Relaxed crystal structures

Ca3Ga3NbSi2O14 (P321), relaxed in r2SCAN+rVV10:
{"group": "P321", "cell": {"a": 8.059, "c": 4.97}, "sites": [["Ca", "3e", 0.4247, 0, 0], ["Ga", "3f", 0.7468, 0, 0.5], ["Nb", "1a", 0, 0, 0], ["Si", "2d", "1/3", "2/3", 0.4484], ["O", "2d", "1/3", "2/3", 0.7699], ["O", "6g", 0.0814, 0.2252, 0.7623], ["O", "6g", 0.1553, 0.6802, 0.3084]]}

Rb2Ca2Si3O9 (Pc), relaxed in r2SCAN+rVV10:
{"group": "Pc", "cell": {"a": 6.582, "b": 7.369, "c": 12.077, "beta": 119.35}, "sites": [["Rb", "2a", 0, 0.0966, 0], ["Rb", "2a", 0.3863, 0.1597, 0.3735], ["Ca", "2a", 0.4339, 0.3332, 0.687], ["Ca", "2a", 0.9033, 0.4329, 0.4175], ["Si", "2a", 0.4376, 0.3644, 0.9571], ["Si", "2a", 0.6764, 0.0845, 0.1798], ["Si", "2a", 0.9916, 0.2439, 0.7243], ["O", "2a", 0.037, 0.3266, 0.616], ["O", "2a", 0.252, 0.2139, 0.8534], ["O", "2a", 0.3015, 0.4952, 0.0058], ["O", "2a", 0.4503, 0.0416, 0.6332], ["O", "2a", 0.5517, 0.4679, 0.8839], ["O", "2a", 0.636, 0.2376, 0.0701], ["O", "2a", 0.7675, 0.175, 0.3165], ["O", "2a", 0.828, 0.3527, 0.7646], ["O", "2a", 0.897, 0.0333, 0.6844]]}

K2CaPbO4 (P2/m), relaxed in r2SCAN+rVV10:
{"group": "P2/m", "cell": {"a": 5.885, "b": 3.441, "c": 6.429, "beta": 107.66}, "sites": [["K", "1a", 0, 0, 0], ["K", "1e", 0.5, 0.5, 0], ["Ca", "1f", 0, 0.5, 0.5], ["Pb", "1g", 0.5, 0, 0.5], ["O", "2m", 0.254, 0, 0.6889], ["O", "2n", 0.2789, 0.5, 0.3024]]}

K2CaPbO4 (P2/c), relaxed in r2SCAN+rVV10:
{"group": "P2/c", "cell": {"a": 6.466, "b": 6.837, "c": 5.902, "beta": 108.05}, "sites": [["K", "2e", 0, 0.3785, 0.25], ["K", "2e", 0, 0.8752, 0.25], ["Ca", "2f", 0.5, 0.623, 0.25], ["Pb", "2f", 0.5, 0.1299, 0.25], ["O", "4g", 0.6899, 0.1113, 0.9883], ["O", "4g", 0.6975, 0.6404, 0.9709]]}
